Relaxed structures from a DFT study of the Cu vacancy at the 1/2⟨110⟩ edge dislocation in Cu (Fm-3m)

They can include metastable forms and reference structures, such as a clean host or a free molecule. Learned potentials proposed many of the starting structures, and made any amorphous part.

The defect in the dipole's cell (Cu743), relaxed in PBEsol with the first 502 atoms held:
743
Lattice="39.2928 0 0 0.0652 24.6673 2.1821 0 0 8.7284" pbc="T T T"
Cu 5.089 1.185 0.643
Cu 7.713 1.241 0.63
Cu 12.999 1.242 0.629
Cu 15.63 1.194 0.639
Cu 10.354 1.254 0.627
Cu 18.799 7.198 0.646
Cu 26.096 0.787 0.714
Cu 23.487 0.863 0.704
Cu 20.872 0.974 0.684
Cu 2.47 1.083 0.664
Cu 18.251 1.096 0.66
Cu 4.413 7.314 0.707
Cu 16.393 7.328 0.745
Cu 6.801 7.376 0.841
Cu 14.007 7.36 0.882
Cu 9.194 7.347 0.952
Cu 11.606 7.337 0.968
Cu 11.69 3.262 1.247
Cu 1.09 3.043 1.344
Cu 19.637 3.057 1.338
Cu 3.714 3.163 1.313
Cu 6.355 3.248 1.277
Cu 14.358 3.248 1.267
Cu 17.007 3.177 1.303
Cu 9.016 3.266 1.251
Cu 25.071 9.005 1.345
Cu 27.552 8.967 1.328
Cu 27.433 2.8 1.384
Cu 30.016 2.782 1.385
Cu 32.599 2.797 1.386
Cu 35.184 2.846 1.381
Cu 22.25 2.94 1.364
Cu 24.846 2.852 1.379
Cu 37.776 2.931 1.367
Cu 22.6 9.085 1.366
Cu 0.648 9.191 1.385
Cu 20.147 9.207 1.397
Cu 3.089 9.328 1.43
Cu 17.708 9.346 1.448
Cu 22.742 15.31 1.433
Cu 5.526 9.432 1.498
Cu 15.269 9.433 1.52
Cu 20.303 15.45 1.482
Cu 5.437 15.64 1.531
Cu 15.375 15.643 1.532
Cu 17.848 15.568 1.511
Cu 7.921 15.679 1.546
Cu 12.893 15.679 1.548
Cu 10.399 9.442 1.607
Cu 12.832 9.444 1.587
Cu 7.966 9.455 1.571
Cu 10.407 15.689 1.554
Cu 10.356 5.27 1.825
Cu 13.034 5.269 1.841
Cu 4.961 5.233 1.935
Cu 15.742 5.24 1.909
Cu 7.671 5.276 1.856
Cu 21.044 5.02 2.031
Cu 38.989 5.01 2.039
Cu 2.3 5.124 2.001
Cu 18.425 5.138 1.986
Cu 28.745 4.833 2.072
Cu 31.298 4.831 2.073
Cu 23.625 4.925 2.056
Cu 26.189 4.862 2.068
Cu 33.853 4.858 2.071
Cu 36.414 4.918 2.061
Cu 23.883 11.112 2.106
Cu 21.429 11.22 2.137
Cu 18.982 11.357 2.171
Cu 4.266 11.46 2.203
Cu 6.72 11.522 2.248
Cu 16.533 11.468 2.212
Cu 21.652 17.459 2.234
Cu 24.803 23.457 2.235
Cu 22.181 23.559 2.213
Cu 19.561 23.681 2.189
Cu 3.9 23.779 2.171
Cu 16.947 23.789 2.17
Cu 6.506 23.856 2.16
Cu 9.114 23.892 2.158
Cu 11.727 23.894 2.159
Cu 14.338 23.862 2.16
Cu 9.175 11.532 2.286
Cu 11.625 11.528 2.291
Cu 14.078 11.518 2.26
Cu 19.193 17.585 2.266
Cu 6.636 17.729 2.274
Cu 14.188 17.732 2.275
Cu 16.699 17.677 2.273
Cu 9.154 17.755 2.276
Cu 11.671 17.755 2.277
Cu 3.779 1.138 2.835
Cu 6.399 1.22 2.817
Cu 14.316 1.224 2.814
Cu 16.941 1.15 2.831
Cu 9.031 1.251 2.81
Cu 11.678 1.251 2.809
Cu 24.998 6.94 2.784
Cu 27.512 6.899 2.781
Cu 30.03 6.886 2.78
Cu 32.547 6.896 2.782
Cu 35.064 6.934 2.784
Cu 22.495 7.017 2.787
Cu 37.572 7.008 2.784
Cu 0.765 7.115 2.794
Cu 20.02 7.13 2.805
Cu 3.209 7.248 2.841
Cu 24.791 0.82 2.893
Cu 27.4 0.765 2.898
Cu 22.18 0.915 2.877
Cu 1.16 1.023 2.858
Cu 19.562 1.036 2.854
Cu 17.591 7.269 2.869
Cu 22.69 13.235 2.871
Cu 20.244 13.369 2.907
Cu 17.794 13.494 2.938
Cu 5.608 7.36 2.953
Cu 15.2 7.36 2.996
Cu 5.47 13.57 2.965
Cu 7.936 13.607 2.993
Cu 10.403 13.612 3.007
Cu 12.869 13.604 2.997
Cu 15.334 13.572 2.97
Cu 20.692 19.578 3.042
Cu 18.099 19.684 3.009
Cu 5.306 19.753 2.991
Cu 7.864 19.8 2.985
Cu 10.417 19.815 2.985
Cu 12.971 19.803 2.987
Cu 15.529 19.76 2.993
Cu 12.81 7.347 3.118
Cu 7.995 7.365 3.088
Cu 23.334 19.458 3.099
Cu 10.399 7.336 3.155
Cu 7.683 3.263 3.444
Cu 10.353 3.264 3.428
Cu 13.026 3.259 3.437
Cu 20.946 2.996 3.534
Cu 39.077 2.984 3.539
Cu 2.4 3.104 3.512
Cu 18.324 3.12 3.504
Cu 5.032 3.214 3.477
Cu 15.685 3.222 3.467
Cu 23.833 9.04 3.537
Cu 26.311 8.982 3.518
Cu 26.14 2.821 3.565
Cu 28.725 2.787 3.567
Cu 31.308 2.786 3.568
Cu 33.891 2.817 3.567
Cu 23.549 2.892 3.555
Cu 36.479 2.884 3.558
Cu 21.371 9.142 3.562
Cu 1.87 9.259 3.587
Cu 18.926 9.278 3.602
Cu 4.307 9.389 3.643
Cu 21.523 15.38 3.643
Cu 14.05 9.445 3.74
Cu 16.489 9.4 3.664
Cu 6.747 9.452 3.719
Cu 19.077 15.513 3.68
Cu 16.613 15.611 3.704
Cu 6.678 15.664 3.721
Cu 9.164 15.687 3.733
Cu 11.65 15.686 3.735
Cu 14.135 15.665 3.723
Cu 22.108 21.536 3.732
Cu 19.487 21.659 3.703
Cu 3.956 21.751 3.683
Cu 6.545 21.821 3.673
Cu 14.296 21.827 3.674
Cu 16.885 21.76 3.683
Cu 9.128 21.856 3.671
Cu 11.711 21.858 3.672
Cu 9.183 9.448 3.778
Cu 11.615 9.441 3.786
Cu 9.018 5.274 4.016
Cu 11.693 5.269 4.009
Cu 17.093 5.196 4.133
Cu 6.315 5.265 4.074
Cu 14.385 5.262 4.051
Cu 24.909 4.889 4.246
Cu 35.132 4.884 4.25
Cu 22.338 4.968 4.228
Cu 37.699 4.961 4.234
Cu 0.993 5.065 4.204
Cu 19.741 5.077 4.194
Cu 3.622 5.183 4.154
Cu 27.468 4.844 4.253
Cu 30.021 4.828 4.255
Cu 32.575 4.841 4.255
Cu 25.114 11.077 4.273
Cu 22.654 11.16 4.304
Cu 20.205 11.288 4.336
Cu 5.203 23.822 4.347
Cu 15.642 23.831 4.346
Cu 7.809 23.879 4.34
Cu 10.42 23.897 4.341
Cu 13.033 23.882 4.341
Cu 3.041 11.406 4.365
Cu 17.758 11.419 4.373
Cu 5.492 11.499 4.407
Cu 15.305 11.501 4.418
Cu 22.862 17.388 4.38
Cu 20.428 17.526 4.438
Cu 23.492 23.503 4.407
Cu 20.87 23.62 4.383
Cu 2.595 23.727 4.363
Cu 18.253 23.739 4.361
Cu 7.948 11.531 4.452
Cu 10.4 11.53 4.475
Cu 12.851 11.526 4.461
Cu 17.949 17.636 4.453
Cu 5.379 17.704 4.455
Cu 7.895 17.745 4.457
Cu 12.93 17.747 4.459
Cu 15.445 17.709 4.456
Cu 10.413 17.758 4.459
Cu 20.872 0.974 5.048
Cu 2.47 1.083 5.029
Cu 18.251 1.096 5.024
Cu 5.089 1.185 5.007
Cu 7.713 1.241 4.994
Cu 12.999 1.242 4.993
Cu 15.63 1.194 5.003
Cu 10.354 1.254 4.991
Cu 26.254 6.915 4.964
Cu 28.771 6.889 4.962
Cu 31.288 6.888 4.963
Cu 33.806 6.911 4.966
Cu 23.744 6.974 4.967
Cu 36.32 6.966 4.966
Cu 21.253 7.069 4.975
Cu 38.819 7.058 4.969
Cu 1.993 7.179 4.992
Cu 18.799 7.198 5.011
Cu 23.916 13.183 5.031
Cu 26.096 0.787 5.079
Cu 23.487 0.863 5.068
Cu 4.413 7.314 5.071
Cu 16.393 7.328 5.109
Cu 21.467 13.3 5.072
Cu 19.02 13.436 5.105
Cu 4.239 13.533 5.133
Cu 16.565 13.54 5.136
Cu 6.801 7.376 5.206
Cu 14.007 7.36 5.246
Cu 6.703 13.594 5.162
Cu 9.17 13.612 5.185
Cu 11.636 13.61 5.187
Cu 14.101 13.593 5.167
Cu 22.005 19.517 5.248
Cu 19.391 19.634 5.205
Cu 16.812 19.727 5.182
Cu 6.586 19.781 5.169
Cu 9.141 19.811 5.166
Cu 11.694 19.812 5.167
Cu 14.249 19.785 5.171
Cu 9.194 7.347 5.316
Cu 11.606 7.337 5.332
Cu 6.355 3.248 5.641
Cu 14.358 3.248 5.632
Cu 9.016 3.266 5.615
Cu 11.69 3.262 5.612
Cu 27.433 2.8 5.749
Cu 35.184 2.846 5.746
Cu 22.25 2.94 5.728
Cu 24.846 2.852 5.743
Cu 37.776 2.931 5.731
Cu 1.09 3.043 5.708
Cu 19.637 3.057 5.702
Cu 3.714 3.163 5.677
Cu 17.007 3.177 5.668
Cu 25.071 9.005 5.709
Cu 27.552 8.967 5.693
Cu 22.6 9.085 5.73
Cu 30.016 2.782 5.75
Cu 32.599 2.797 5.75
Cu 0.648 9.191 5.75
Cu 20.147 9.207 5.761
Cu 3.089 9.328 5.794
Cu 17.708 9.346 5.812
Cu 22.742 15.31 5.798
Cu 20.303 15.45 5.846
Cu 5.526 9.432 5.862
Cu 15.269 9.433 5.884
Cu 7.966 9.455 5.936
Cu 5.437 15.64 5.896
Cu 15.375 15.643 5.896
Cu 17.848 15.568 5.875
Cu 7.921 15.679 5.91
Cu 10.407 15.689 5.918
Cu 12.893 15.679 5.912
Cu 23.424 21.477 5.933
Cu 20.795 21.598 5.898
Cu 18.184 21.713 5.874
Cu 5.251 21.791 5.859
Cu 7.837 21.843 5.854
Cu 13.003 21.847 5.855
Cu 15.589 21.798 5.86
Cu 10.42 21.861 5.854
Cu 10.399 9.442 5.971
Cu 12.832 9.444 5.951
Cu 7.671 5.276 6.22
Cu 10.356 5.27 6.189
Cu 13.034 5.268 6.205
Cu 18.425 5.138 6.35
Cu 4.961 5.233 6.299
Cu 15.742 5.24 6.273
Cu 28.745 4.833 6.436
Cu 31.298 4.831 6.437
Cu 23.625 4.925 6.421
Cu 26.189 4.862 6.432
Cu 33.853 4.858 6.435
Cu 36.414 4.918 6.425
Cu 21.044 5.02 6.395
Cu 38.989 5.01 6.403
Cu 2.3 5.124 6.365
Cu 23.883 11.112 6.471
Cu 21.429 11.22 6.501
Cu 18.982 11.357 6.535
Cu 3.9 23.779 6.536
Cu 16.947 23.789 6.534
Cu 6.506 23.856 6.524
Cu 9.114 23.892 6.523
Cu 11.727 23.894 6.523
Cu 14.338 23.862 6.525
Cu 4.266 11.46 6.567
Cu 6.72 11.522 6.612
Cu 9.175 11.532 6.65
Cu 14.078 11.518 6.624
Cu 16.533 11.468 6.577
Cu 21.652 17.459 6.599
Cu 19.193 17.585 6.631
Cu 6.636 17.729 6.638
Cu 14.188 17.732 6.639
Cu 16.699 17.677 6.637
Cu 9.154 17.755 6.641
Cu 11.671 17.755 6.642
Cu 24.803 23.457 6.599
Cu 22.181 23.559 6.577
Cu 19.561 23.681 6.553
Cu 11.625 11.528 6.655
Cu 24.998 6.94 7.148
Cu 27.512 6.899 7.145
Cu 30.03 6.886 7.144
Cu 32.547 6.896 7.146
Cu 35.064 6.934 7.148
Cu 37.572 7.008 7.148
Cu 22.18 0.915 7.241
Cu 1.16 1.023 7.222
Cu 19.562 1.036 7.218
Cu 3.779 1.138 7.199
Cu 6.399 1.22 7.181
Cu 14.316 1.224 7.178
Cu 16.941 1.15 7.195
Cu 9.031 1.251 7.173
Cu 11.678 1.251 7.173
Cu 22.495 7.017 7.151
Cu 0.765 7.115 7.157
Cu 20.02 7.13 7.168
Cu 3.209 7.248 7.204
Cu 17.591 7.269 7.233
Cu 22.69 13.235 7.235
Cu 24.791 0.82 7.256
Cu 27.4 0.765 7.262
Cu 5.608 7.36 7.316
Cu 20.244 13.369 7.271
Cu 17.794 13.494 7.303
Cu 5.47 13.57 7.33
Cu 15.334 13.572 7.334
Cu 7.864 19.8 7.349
Cu 10.417 19.815 7.349
Cu 15.2 7.36 7.36
Cu 7.936 13.607 7.357
Cu 10.403 13.612 7.371
Cu 12.869 13.604 7.362
Cu 20.692 19.578 7.406
Cu 18.099 19.684 7.374
Cu 5.306 19.753 7.355
Cu 12.971 19.803 7.351
Cu 15.529 19.76 7.357
Cu 10.399 7.336 7.519
Cu 12.809 7.347 7.482
Cu 7.995 7.365 7.452
Cu 23.334 19.458 7.463
Cu 5.032 3.214 7.841
Cu 15.685 3.222 7.83
Cu 7.683 3.263 7.808
Cu 10.353 3.264 7.792
Cu 13.026 3.259 7.801
Cu 26.14 2.821 7.929
Cu 28.725 2.787 7.931
Cu 31.308 2.786 7.932
Cu 33.891 2.817 7.931
Cu 23.549 2.892 7.919
Cu 36.479 2.884 7.921
Cu 20.946 2.996 7.898
Cu 39.077 2.984 7.902
Cu 2.4 3.104 7.875
Cu 18.324 3.12 7.868
Cu 23.833 9.04 7.901
Cu 26.311 8.982 7.882
Cu 21.371 9.142 7.926
Cu 1.87 9.259 7.951
Cu 18.926 9.278 7.965
Cu 4.307 9.389 8.007
Cu 16.489 9.4 8.028
Cu 21.523 15.379 8.007
Cu 19.077 15.513 8.045
Cu 3.956 21.751 8.048
Cu 6.545 21.821 8.037
Cu 14.296 21.827 8.038
Cu 16.885 21.76 8.048
Cu 9.128 21.856 8.036
Cu 11.711 21.858 8.036
Cu 9.183 9.448 8.142
Cu 14.05 9.445 8.104
Cu 6.747 9.452 8.083
Cu 16.613 15.611 8.069
Cu 6.678 15.664 8.086
Cu 9.164 15.687 8.098
Cu 11.65 15.686 8.099
Cu 14.135 15.665 8.088
Cu 22.108 21.536 8.097
Cu 19.487 21.659 8.067
Cu 11.615 9.441 8.15
Cu 6.315 5.265 8.438
Cu 9.018 5.274 8.38
Cu 11.693 5.269 8.373
Cu 14.385 5.262 8.414
Cu 3.622 5.183 8.518
Cu 17.093 5.196 8.497
Cu 27.468 4.844 8.616
Cu 30.021 4.828 8.618
Cu 32.575 4.841 8.619
Cu 24.909 4.889 8.609
Cu 35.132 4.884 8.613
Cu 22.338 4.968 8.592
Cu 37.699 4.961 8.597
Cu 0.993 5.065 8.568
Cu 19.741 5.077 8.558
Cu 25.114 11.077 8.637
Cu 22.654 11.16 8.668
Cu 20.205 11.288 8.699
Cu 3.041 11.406 8.729
Cu 17.758 11.419 8.737
Cu 22.862 17.388 8.744
Cu 20.87 23.62 8.748
Cu 2.595 23.727 8.727
Cu 18.253 23.739 8.725
Cu 5.203 23.822 8.711
Cu 15.642 23.831 8.711
Cu 7.809 23.879 8.705
Cu 10.42 23.897 8.706
Cu 13.033 23.882 8.706
Cu 5.492 11.499 8.771
Cu 7.948 11.531 8.816
Cu 10.4 11.53 8.839
Cu 12.851 11.526 8.825
Cu 15.305 11.501 8.782
Cu 20.428 17.526 8.803
Cu 17.949 17.636 8.818
Cu 5.379 17.704 8.82
Cu 7.895 17.745 8.822
Cu 12.93 17.747 8.823
Cu 15.445 17.709 8.821
Cu 10.413 17.758 8.824
Cu 23.492 23.503 8.771
Cu 26.254 6.915 9.328
Cu 28.771 6.889 9.326
Cu 31.288 6.888 9.327
Cu 33.806 6.911 9.329
Cu 23.744 6.974 9.331
Cu 36.32 6.966 9.33
Cu 21.253 7.069 9.338
Cu 38.819 7.058 9.332
Cu 1.993 7.179 9.356
Cu 23.916 13.183 9.396
Cu 21.467 13.3 9.436
Cu 19.02 13.436 9.47
Cu 4.239 13.533 9.498
Cu 16.565 13.54 9.501
Cu 6.703 13.594 9.527
Cu 9.17 13.612 9.549
Cu 14.101 13.593 9.532
Cu 16.812 19.727 9.546
Cu 6.586 19.781 9.534
Cu 9.141 19.811 9.531
Cu 11.694 19.812 9.532
Cu 14.249 19.785 9.536
Cu 11.636 13.61 9.552
Cu 22.005 19.517 9.613
Cu 19.391 19.634 9.57
Cu 18.184 21.713 10.239
Cu 5.251 21.791 10.224
Cu 7.837 21.843 10.218
Cu 13.003 21.847 10.22
Cu 15.589 21.798 10.224
Cu 10.42 21.861 10.219
Cu 23.424 21.477 10.297
Cu 20.795 21.598 10.263
Cu 28.711 0.747 0.714
Cu 31.325 0.743 0.716
Cu 33.928 0.776 0.716
Cu 36.531 0.852 0.703
Cu 39.145 0.964 0.686
Cu 30.038 8.958 1.321
Cu 32.525 8.966 1.328
Cu 35.008 9.001 1.343
Cu 37.483 9.077 1.36
Cu 25.186 15.218 1.362
Cu 34.909 15.211 1.388
Cu 37.333 15.326 1.46
Cu 0.488 15.449 1.502
Cu 2.954 15.561 1.521
Cu 28.882 17.311 1.897
Cu 31.354 17.314 1.9
Cu 26.466 17.284 2
Cu 28.812 11.037 2.053
Cu 31.279 11.04 2.052
Cu 26.346 11.055 2.075
Cu 33.744 11.055 2.075
Cu 36.21 11.106 2.106
Cu 38.665 11.212 2.134
Cu 24.069 17.326 2.142
Cu 1.818 11.344 2.166
Cu 35.869 17.332 2.206
Cu 27.439 23.402 2.242
Cu 30.09 23.38 2.242
Cu 32.73 23.382 2.242
Cu 35.341 23.438 2.23
Cu 37.966 23.553 2.211
Cu 1.29 23.671 2.191
Cu 38.383 17.461 2.264
Cu 1.595 17.575 2.276
Cu 4.113 17.668 2.274
Cu 25.143 13.15 2.825
Cu 27.599 13.121 2.781
Cu 30.051 13.12 2.763
Cu 32.503 13.129 2.78
Cu 34.957 13.144 2.832
Cu 30.019 0.742 2.895
Cu 32.628 0.756 2.899
Cu 35.23 0.811 2.892
Cu 37.835 0.904 2.875
Cu 37.408 13.233 2.878
Cu 0.559 13.362 2.914
Cu 3.008 13.486 2.941
Cu 0.149 19.564 3.029
Cu 2.737 19.671 3.005
Cu 34.123 19.253 3.108
Cu 36.812 19.436 3.07
Cu 26.04 19.385 3.176
Cu 28.741 19.377 3.218
Cu 31.421 19.371 3.211
Cu 31.279 15.209 3.446
Cu 28.795 8.958 3.505
Cu 31.282 8.958 3.504
Cu 33.767 8.978 3.516
Cu 36.248 9.032 3.533
Cu 26.404 15.202 3.504
Cu 28.843 15.205 3.451
Cu 33.71 15.206 3.503
Cu 38.715 9.13 3.553
Cu 23.962 15.254 3.582
Cu 36.134 15.251 3.602
Cu 38.569 15.378 3.665
Cu 1.726 15.506 3.695
Cu 4.195 15.606 3.709
Cu 35.391 21.389 3.747
Cu 38.031 21.523 3.722
Cu 1.357 21.647 3.701
Cu 32.778 21.345 3.78
Cu 24.747 21.429 3.768
Cu 27.407 21.386 3.795
Cu 30.086 21.379 3.803
Cu 27.661 17.296 4.118
Cu 30.081 17.314 4.052
Cu 32.504 17.289 4.061
Cu 27.578 11.042 4.244
Cu 30.044 11.032 4.231
Cu 32.511 11.04 4.242
Cu 34.979 11.07 4.272
Cu 37.44 11.151 4.301
Cu 0.595 11.277 4.332
Cu 34.835 17.248 4.347
Cu 25.263 17.289 4.253
Cu 37.208 17.388 4.425
Cu 26.118 23.424 4.422
Cu 28.76 23.393 4.425
Cu 31.416 23.377 4.424
Cu 34.038 23.405 4.421
Cu 36.648 23.486 4.397
Cu 39.271 23.608 4.38
Cu 0.364 17.519 4.454
Cu 2.861 17.625 4.458
Cu 28.823 13.116 4.949
Cu 31.273 13.113 4.947
Cu 39.144 0.963 5.049
Cu 26.371 13.129 4.984
Cu 33.728 13.117 4.986
Cu 36.184 13.174 5.038
Cu 28.71 0.749 5.078
Cu 31.322 0.746 5.081
Cu 33.928 0.78 5.081
Cu 36.533 0.857 5.069
Cu 38.628 13.297 5.08
Cu 1.781 13.428 5.112
Cu 38.141 19.51 5.229
Cu 1.449 19.622 5.197
Cu 4.024 19.716 5.178
Cu 24.683 19.411 5.321
Cu 35.478 19.391 5.291
Cu 32.785 19.346 5.357
Cu 27.394 19.376 5.387
Cu 30.074 19.375 5.402
Cu 30.051 15.201 5.623
Cu 32.484 15.193 5.643
Cu 30.038 8.954 5.685
Cu 32.525 8.963 5.691
Cu 35.009 8.998 5.707
Cu 37.484 9.076 5.724
Cu 25.181 15.217 5.726
Cu 27.619 15.199 5.654
Cu 34.918 15.195 5.749
Cu 37.346 15.315 5.826
Cu 0.495 15.448 5.866
Cu 2.957 15.561 5.886
Cu 36.717 21.469 5.914
Cu 39.344 21.591 5.892
Cu 2.659 21.702 5.873
Cu 26.073 21.399 5.966
Cu 28.744 21.382 5.984
Cu 31.432 21.364 5.976
Cu 34.085 21.381 5.962
Cu 31.256 17.301 6.235
Cu 28.851 17.307 6.259
Cu 28.812 11.035 6.417
Cu 31.277 11.03 6.415
Cu 33.745 11.045 6.439
Cu 26.346 11.055 6.44
Cu 26.452 17.283 6.364
Cu 33.629 17.255 6.407
Cu 36.21 11.102 6.47
Cu 38.663 11.215 6.499
Cu 1.816 11.345 6.531
Cu 24.064 17.326 6.506
Cu 35.998 17.329 6.597
Cu 38.422 17.462 6.635
Cu 1.608 17.577 6.643
Cu 4.117 17.669 6.639
Cu 27.436 23.404 6.607
Cu 30.086 23.384 6.606
Cu 32.725 23.393 6.609
Cu 35.346 23.452 6.595
Cu 37.961 23.551 6.571
Cu 1.288 23.67 6.553
Cu 27.599 13.12 7.146
Cu 30.05 13.113 7.126
Cu 32.501 13.111 7.141
Cu 37.838 0.907 7.242
Cu 25.144 13.149 7.19
Cu 34.954 13.138 7.196
Cu 37.402 13.238 7.245
Cu 30.017 0.742 7.261
Cu 32.626 0.756 7.264
Cu 35.229 0.811 7.259
Cu 0.554 13.367 7.28
Cu 3.007 13.487 7.306
Cu 36.837 19.463 7.432
Cu 0.159 19.572 7.394
Cu 2.74 19.673 7.369
Cu 26.044 19.384 7.544
Cu 34.142 19.359 7.525
Cu 28.743 19.374 7.586
Cu 31.43 19.36 7.569
Cu 28.838 15.202 7.817
Cu 31.266 15.191 7.809
Cu 28.795 8.959 7.87
Cu 31.282 8.957 7.87
Cu 33.767 8.977 7.882
Cu 36.248 9.032 7.898
Cu 38.714 9.132 7.917
Cu 26.403 15.202 7.871
Cu 33.694 15.189 7.883
Cu 23.961 15.253 7.947
Cu 36.119 15.262 7.98
Cu 38.556 15.388 8.033
Cu 1.718 15.51 8.06
Cu 4.192 15.607 8.074
Cu 24.747 21.429 8.132
Cu 35.412 21.425 8.118
Cu 38.04 21.537 8.087
Cu 1.36 21.65 8.065
Cu 27.409 21.386 8.16
Cu 30.089 21.374 8.165
Cu 32.762 21.361 8.155
Cu 30.049 17.308 8.431
Cu 27.647 17.296 8.487
Cu 32.416 17.263 8.476
Cu 27.581 11.044 8.609
Cu 30.046 11.036 8.597
Cu 32.512 11.042 8.608
Cu 34.977 11.072 8.637
Cu 25.258 17.289 8.62
Cu 37.438 11.155 8.666
Cu 0.594 11.28 8.697
Cu 39.274 23.613 8.745
Cu 34.738 17.281 8.76
Cu 37.167 17.407 8.808
Cu 0.35 17.524 8.825
Cu 2.857 17.627 8.824
Cu 26.118 23.424 8.787
Cu 28.76 23.391 8.79
Cu 31.408 23.381 8.791
Cu 34.036 23.409 8.787
Cu 36.656 23.499 8.768
Cu 26.374 13.131 9.349
Cu 28.831 13.123 9.316
Cu 31.28 13.125 9.315
Cu 33.727 13.13 9.352
Cu 36.181 13.178 9.403
Cu 38.624 13.303 9.445
Cu 1.78 13.429 9.475
Cu 4.025 19.716 9.543
Cu 35.517 19.412 9.641
Cu 38.152 19.519 9.593
Cu 1.452 19.624 9.563
Cu 32.804 19.299 9.736
Cu 24.684 19.413 9.684
Cu 27.404 19.376 9.754
Cu 30.101 19.366 9.767
Cu 27.632 15.204 10.02
Cu 30.075 15.219 9.992
Cu 32.512 15.238 10.03
Cu 2.661 21.703 10.238
Cu 26.076 21.399 10.329
Cu 28.753 21.377 10.346
Cu 31.44 21.354 10.341
Cu 34.087 21.353 10.317
Cu 36.731 21.475 10.288
Cu 0.057 21.593 10.259
